Relaxed crystal structures

BaLa2Cl8 (C2/m), relaxed in r2SCAN:
{"group": "C2/m", "cell": {"a": 8.757, "b": 12.856, "c": 5.484, "beta": 103.5}, "sites": [["Ba", "2a", 0, 0, 0], ["La", "4h", 0, 0.3194, 0.5], ["Cl", "4g", 0, 0.2452, 0], ["Cl", "4i", 0.38, 0, 0.1955], ["Cl", "8j", 0.1915, 0.1312, 0.5807]]}

BaLa2I8 (C2/m), relaxed in r2SCAN:
{"group": "C2/m", "cell": {"a": 9.967, "b": 14.569, "c": 6.376, "beta": 104.39}, "sites": [["Ba", "2a", 0, 0, 0], ["La", "4h", 0, 0.3174, 0.5], ["I", "4g", 0, 0.2428, 0], ["I", "4i", 0.381, 0, 0.1941], ["I", "8j", 0.1942, 0.1309, 0.5842]]}

KBaLaI6 (P-31c), relaxed in r2SCAN:
{"group": "P-31c", "cell": {"a": 8.511, "c": 14.682}, "sites": [["Ba", "2b", 0, 0, 0], ["K", "2c", "1/3", "2/3", 0.25], ["La", "2d", "2/3", "1/3", 0.25], ["I", "12i", 0.3598, 0.0289, 0.125]]}

KBaLaI6 (Fdd2), relaxed in r2SCAN:
{"group": "Fdd2", "cell": {"a": 9.729, "b": 14.355, "c": 29.621}, "sites": [["La", "8a", 0, 0, 0.0833], ["Ba", "8a", 0, 0, 0.9153], ["K", "8a", 0, 0, 0.2506], ["I", "16b", 0.2273, -0.0038, 0.0055], ["I", "16b", 0.2343, 0.0092, 0.1588], ["I", "16b", -0.0056, 0.222, 0.0861]]}

Ba2LaI7 (R-3m), relaxed in r2SCAN:
{"group": "R-3m", "cell": {"a": 10.217, "c": 49.893}, "sites": [["Ba", "9e", 0.5, 0, 0], ["Ba", "3b", 0, 0, 0.5], ["La", "6c", 0, 0, 0.4152], ["I", "6c", 0, 0, 0.297], ["I", "18h", 0.1849, -0.1849, 0.0409], ["I", "18h", 0.4757, -0.4757, 0.1176]]}

BaI2 (Fd-3m), relaxed in r2SCAN:
{"group": "Fd-3m", "origin": 2, "cell": {"a": 14.404}, "sites": [["Ba", "16d", 0.5, 0.5, 0.5], ["I", "32e", 0.2595, 0.2595, 0.2595]]}

BaPbLaI7 (C2/m), relaxed in r2SCAN:
{"group": "C2/m", "cell": {"a": 16.753, "b": 10.294, "c": 17.106, "beta": 111.52}, "sites": [["La", "2a", 0, 0, 0], ["La", "2c", 0, 0, 0.5], ["Ba", "4e", 0.25, 0.25, 0], ["Pb", "4i", -0.0749, 0, 0.2539], ["I", "4i", -0.201, 0, -0.1153], ["I", "8j", -0.0321, 0.2195, 0.116], ["I", "4i", -0.2832, 0, 0.1163], ["I", "4i", 0.1129, 0, 0.3852], ["I", "8j", -0.1136, 0.2077, 0.3652]]}

KBaLaI6 (P312), relaxed in r2SCAN:
{"group": "P312", "cell": {"a": 8.447, "c": 8.861}, "sites": [["La", "1a", 0, 0, 0], ["K", "1b", 0, 0, 0.5], ["Ba", "1c", "1/3", "2/3", 0], ["I", "6l", 0.2976, 0.3081, 0.2145]]}

TlBaLaI6 (P312), relaxed in r2SCAN:
{"group": "P312", "cell": {"a": 8.44, "c": 8.724}, "sites": [["La", "1a", 0, 0, 0], ["Tl", "1b", 0, 0, 0.5], ["Ba", "1c", "1/3", "2/3", 0], ["I", "6l", 0.3001, 0.3079, 0.2169]]}

KBaLaI6 (Fdd2), relaxed in r2SCAN:
{"group": "Fdd2", "cell": {"a": 10.039, "b": 13.373, "c": 30.667}, "sites": [["La", "8a", 0, 0, 0.0827], ["Ba", "8a", 0, 0, 0.9191], ["K", "8a", 0, 0, 0.572], ["I", "16b", 0.2163, -0.0046, 0.0064], ["I", "16b", 0.239, -0.0044, 0.1517], ["I", "16b", 0.0057, 0.2372, 0.0897]]}

KBaLaI6 (Fdd2), relaxed in r2SCAN:
{"group": "Fdd2", "cell": {"a": 9.159, "b": 14.464, "c": 29.803}, "sites": [["La", "8a", 0, 0, 0.0838], ["Ba", "8a", 0, 0, 0.9168], ["K", "8a", 0, 0, 0.7491], ["I", "16b", 0.241, 0.0069, 0.0062], ["I", "16b", 0.2493, 0.0114, 0.1583], ["I", "16b", -0.0125, 0.2203, 0.0849]]}
